Relaxed surfaces of TiNb2C2 (C2/c)

Miller indices refer to the conventional cell with roughly a = 5.4 Å, b = 9.5 Å, c = 5.4 Å, beta = 108.8°. A slab's termination, or an adsorbate's site, needn't be the most stable one. Unless it was free, the lattice is the bulk crystal's, which may come from another functional.

A (10-1) slab (16 C, 16 Nb and 8 Ti atoms), relaxed in r2SCAN:
40
Lattice="6.2412 0 0 0 9.4299 0 0 0 21.3968" pbc="T T F"
C 5.454 5.48 7.335
C 2.333 8.664 7.335
C 2.34 5.485 7.377
C 5.46 8.66 7.377
Ti 0.772 0.606 7.534
Nb 3.903 0.603 7.509
Nb 0.782 4.112 7.509
Ti 3.892 4.108 7.534
Nb 0.778 7.087 7.667
Nb 3.899 7.058 7.667
C 0.765 0.774 9.578
C 3.911 0.773 9.613
Nb 5.459 2.348 9.62
Nb 2.338 2.367 9.62
C 0.79 3.942 9.613
C 3.885 3.941 9.578
Nb 5.452 5.405 9.637
Nb 2.331 8.74 9.637
Ti 2.342 5.382 9.653
Ti 5.463 8.763 9.653
Ti 3.895 0.667 11.743
Ti 0.774 4.048 11.743
Nb 0.785 0.69 11.76
Nb 3.906 4.025 11.76
C 2.326 5.487 11.783
C 5.472 5.489 11.819
Nb 0.778 7.063 11.777
Nb 3.899 7.082 11.777
C 2.352 8.656 11.819
C 5.447 8.657 11.783
Nb 2.338 2.343 13.73
Nb 5.459 2.372 13.73
Nb 2.334 5.318 13.888
Ti 5.465 5.321 13.862
Ti 2.345 8.823 13.862
Nb 5.455 8.827 13.888
C 3.897 0.77 14.02
C 0.777 3.945 14.02
C 0.783 0.765 14.062
C 3.904 3.949 14.062

A (10-1) slab with O added as an adsorbate (16 C, 16 Nb, 1 O and 8 Ti atoms), relaxed in r2SCAN with the first 20 atoms held:
41
Lattice="6.2412 0 0 0 9.4299 0 0 0 21.3968" pbc="T T F"
C 2.34 5.485 6.127
C 5.454 5.48 6.085
C 2.333 8.664 6.085
C 5.46 8.66 6.127
Ti 0.772 0.606 6.284
Nb 3.903 0.603 6.259
Nb 0.782 4.112 6.259
Ti 3.892 4.108 6.284
Nb 0.778 7.087 6.417
Nb 3.899 7.058 6.417
C 0.765 0.774 8.328
C 3.885 3.941 8.328
C 3.911 0.773 8.363
Nb 5.459 2.348 8.37
Nb 2.338 2.367 8.37
C 0.79 3.942 8.363
Ti 2.342 5.382 8.403
Nb 5.452 5.405 8.387
Nb 2.331 8.74 8.387
Ti 5.463 8.763 8.403
Nb 0.782 0.702 10.5
Ti 3.889 0.672 10.499
Ti 0.777 4.037 10.483
Nb 3.913 4.024 10.515
C 2.325 5.482 10.533
Nb 0.78 7.067 10.546
Nb 3.901 7.082 10.49
C 5.448 8.663 10.532
C 5.482 5.491 10.576
C 2.343 8.657 10.577
Nb 2.359 2.344 12.488
Nb 5.438 2.378 12.489
Nb 2.308 5.34 12.617
Ti 5.526 5.363 12.603
Ti 2.285 8.786 12.606
Nb 5.481 8.811 12.62
C 0.779 3.941 12.746
C 3.891 0.744 12.786
C 0.782 0.777 12.787
C 3.91 3.978 12.824
O 0.782 7.072 12.776

A (10-1) slab (16 C, 16 Nb and 8 Ti atoms), relaxed in HSE06+D4 with the first 20 atoms held:
40
Lattice="6.2412 0 0 0 9.4299 0 0 0 21.3968" pbc="T T F"
C 2.34 5.485 6.127
C 5.454 5.48 6.085
C 2.333 8.664 6.085
C 5.46 8.66 6.127
Ti 0.772 0.606 6.284
Nb 3.903 0.603 6.259
Nb 0.782 4.112 6.259
Ti 3.892 4.108 6.284
Nb 0.778 7.087 6.417
Nb 3.899 7.058 6.417
C 0.765 0.774 8.328
C 3.885 3.941 8.328
C 3.911 0.773 8.363
Nb 5.459 2.348 8.37
Nb 2.338 2.367 8.37
C 0.79 3.942 8.363
Ti 2.342 5.382 8.403
Nb 5.452 5.405 8.387
Nb 2.331 8.74 8.387
Ti 5.463 8.763 8.403
Ti 3.897 0.656 10.449
Ti 0.776 4.059 10.449
Nb 0.785 0.679 10.467
Nb 3.906 4.036 10.467
C 2.326 5.492 10.491
C 5.476 5.493 10.533
Nb 0.781 7.063 10.509
Nb 3.902 7.082 10.509
C 2.356 8.652 10.533
C 5.447 8.653 10.491
Nb 2.341 2.345 12.378
Nb 5.461 2.37 12.378
Nb 2.34 5.301 12.575
Ti 5.467 5.305 12.55
Ti 2.347 8.84 12.55
Nb 5.46 8.844 12.575
C 0.788 0.775 12.738
C 3.9 0.776 12.69
C 0.779 3.939 12.69
C 3.909 3.94 12.738

A (10-1) slab with O added as an adsorbate (16 C, 16 Nb, 1 O and 8 Ti atoms), relaxed in HSE06+D4 with the first 20 atoms held:
41
Lattice="6.2412 0 0 0 9.4299 0 0 0 21.3968" pbc="T T F"
C 2.34 5.485 6.127
C 5.454 5.48 6.085
C 2.333 8.664 6.085
C 5.46 8.66 6.127
Ti 0.772 0.606 6.284
Nb 3.903 0.603 6.259
Nb 0.782 4.112 6.259
Ti 3.892 4.108 6.284
Nb 0.778 7.087 6.417
Nb 3.899 7.058 6.417
C 0.765 0.774 8.328
C 3.885 3.941 8.328
C 3.911 0.773 8.363
Nb 5.459 2.348 8.37
Nb 2.338 2.367 8.37
C 0.79 3.942 8.363
Ti 2.342 5.382 8.403
Nb 5.452 5.405 8.387
Nb 2.331 8.74 8.387
Ti 5.463 8.763 8.403
Ti 0.777 4.05 10.44
Nb 0.783 0.692 10.457
Ti 3.89 0.663 10.457
Nb 3.912 4.037 10.475
C 2.323 5.486 10.488
C 5.486 5.496 10.538
Nb 0.782 7.071 10.522
Nb 3.903 7.082 10.47
C 2.345 8.656 10.54
C 5.448 8.662 10.487
Nb 2.361 2.349 12.388
Nb 5.438 2.377 12.388
Ti 5.529 5.358 12.539
Ti 2.284 8.796 12.542
Nb 2.308 5.337 12.554
Nb 5.488 8.818 12.557
C 3.895 0.749 12.707
C 0.785 0.783 12.711
C 0.78 3.942 12.664
O 0.782 7.071 12.73
C 3.91 3.976 12.752
